Relaxed crystal structures

ErVO4 (I41/a), relaxed in r2SCAN:
{"group": "I4_1/a", "origin": 2, "cell": {"a": 4.99, "c": 11.068}, "sites": [["Er", "4a", 0, 0.25, 0.125], ["V", "4b", 0, 0.25, 0.625], ["O", "16f", 0.1482, 0.0051, 0.2941]]}

NdAsO4 (I41/a), relaxed in r2SCAN:
{"group": "I4_1/a", "origin": 2, "cell": {"a": 5.122, "c": 11.633}, "sites": [["Nd", "4a", 0, 0.25, 0.125], ["As", "4b", 0, 0.25, 0.625], ["O", "16f", 0.1354, 0.0039, 0.7024]]}
